Relaxed structures from a DFT study of these cases:
- (dimethylamino)trimethylsilane adsorbed on β-Si3N4(0001) with 6.0 Cl and 6.0 NH per nm²
- the reaction Cl* + SiMe3(NMe2) → NMe2* + SiMe3Cl (SiMe3(NMe2) = (dimethylamino)trimethylsilane) on β-Si3N4(0001) with 6.0 Cl and 6.0 NH per nm²

They can include metastable forms and reference structures, such as a clean host or a free molecule. Learned potentials proposed many of the starting structures, and made any amorphous part.

A slab (C2Cl8H33N61Si45), relaxed in r2SCAN+rVV10 with the first 60 atoms held:
149
Lattice="13.1581 0 0 -6.5791 11.3953 0 0 0 30" pbc="T T F"
H 10.907 0.976 6
H 6.859 1.361 6
H 1.971 1.461 6
H 4.328 4.775 6
H 0.28 5.159 6
H 8.55 5.26 6
H -2.251 8.573 6
H 6.859 8.958 6
H 1.971 9.058 6
H 4.546 1.866 6.36
H -0.657 2.727 6.36
H 9.269 3.005 6.359
H -2.033 5.664 6.36
H 5.922 6.525 6.36
H 2.689 6.803 6.359
H 4.546 9.463 6.36
H -0.657 10.323 6.36
H -3.89 10.602 6.359
N 8.772 0 7.197
Si 10.487 0.212 7.197
Si 7.731 1.379 7.197
Si 1.52 2.207 7.197
N -0.203 2.392 7.197
N 4.609 2.426 7.197
N 8.752 2.779 7.197
N 2.193 3.798 7.197
Si 3.908 4.011 7.197
Si 1.152 5.177 7.197
Si 8.099 6.006 7.197
N -1.97 6.225 7.197
N 6.376 6.191 7.197
N 2.173 6.577 7.197
N -4.386 7.597 7.197
Si -2.672 7.809 7.197
Si 7.731 8.975 7.197
Si 1.52 9.804 7.197
N -0.203 9.989 7.197
N 4.609 10.023 7.197
N -4.406 10.375 7.197
N 4.386 0 8.649
N 10.985 1.02 8.649
N 1.97 1.372 8.649
N 6.783 1.406 8.649
Si 5.059 1.591 8.649
Si -1.152 2.42 8.649
Si 9.251 3.586 8.649
N -2.193 3.799 8.649
N 4.406 4.818 8.649
N 0.203 5.205 8.649
N 8.549 5.171 8.649
Si -1.52 5.389 8.649
Si 5.427 6.218 8.649
Si 2.672 7.384 8.649
N 4.386 7.597 8.649
N -2.173 8.617 8.649
N 1.97 8.969 8.649
N 6.782 9.003 8.649
Si 5.059 9.188 8.649
Si -1.152 10.017 8.649
Si -3.908 11.183 8.649
N 8.774 0.002 10.103
Si 10.491 0.204 10.098
Si 7.739 1.387 10.096
Si 1.511 2.207 10.097
N -0.216 2.39 10.099
N 4.621 2.42 10.1
N 8.753 2.794 10.103
N 2.193 3.795 10.102
Si 3.909 4.005 10.096
Si 1.156 5.178 10.095
Si 8.092 6.001 10.114
N -1.964 6.217 10.097
N 6.364 6.183 10.096
N 2.175 6.584 10.094
N 8.772 7.594 10.106
Si -2.673 7.802 10.093
Si 7.738 8.976 10.098
Si 1.516 9.808 10.094
N -0.211 9.99 10.092
N 4.623 10.015 10.101
N -4.403 10.385 10.097
N 10.968 1.026 11.55
N 1.984 1.379 11.549
N 6.788 1.387 11.549
N 4.381 4.83 11.546
N 0.199 5.175 11.543
N -2.192 8.634 11.536
N 1.998 8.978 11.539
Si -1.155 10.015 11.549
Si 5.072 1.595 11.563
Si -1.166 2.417 11.557
Si 9.23 3.609 11.571
N 8.554 5.19 11.571
Si -1.517 5.386 11.555
Si 5.429 6.209 11.561
Si 2.675 7.389 11.55
N 6.792 8.972 11.553
Si 5.077 9.178 11.559
Si -3.909 11.188 11.558
N 4.388 0.006 11.659
N 10.954 3.799 11.662
N 4.389 7.593 11.651
N -0.149 2.382 12.924
N 4.599 2.505 12.933
N 8.7 2.724 12.941
N 6.437 6.174 12.927
N -1.973 6.299 12.92
N 2.125 6.524 12.912
N -0.123 9.977 12.9
N 4.597 10.077 12.925
N -4.442 10.314 12.919
Si 10.477 0.215 12.989
Si 7.737 1.332 12.986
Si 1.529 2.215 12.987
N 2.181 3.79 13.044
Si 3.869 4.03 12.983
Si 1.149 5.149 12.98
Si -2.687 7.83 12.976
Si 7.747 8.93 12.993
Si 1.552 9.809 12.979
Si 8.124 5.989 13.079
N -4.367 7.583 13.087
N 2.208 11.386 13.052
H 4.551 1.96 13.785
H -0.602 2.652 13.787
H 9.201 2.972 13.785
H -1.915 5.784 13.789
H 5.97 6.467 13.776
H 2.582 6.784 13.776
H 4.602 9.551 13.79
H -0.571 10.266 13.759
H -3.971 10.567 13.779
H 6.828 3.941 14.472
N 8.46 5.264 14.588
Cl -2.16 8.791 14.749
Cl 10.959 1.103 14.8
Cl 6.666 1.179 14.765
Cl 2.055 1.348 14.791
Cl 4.275 4.959 14.792
Cl 0.151 5.136 14.799
Cl 2.06 8.94 14.788
Cl 6.729 8.929 14.802
C 7.556 4.301 15.19
H -3.214 6.598 15.296
C 9.472 5.655 15.549
H 8.106 3.438 15.583
H 10.249 4.884 15.667
H 7.017 4.754 16.032
H 9.011 5.797 16.533
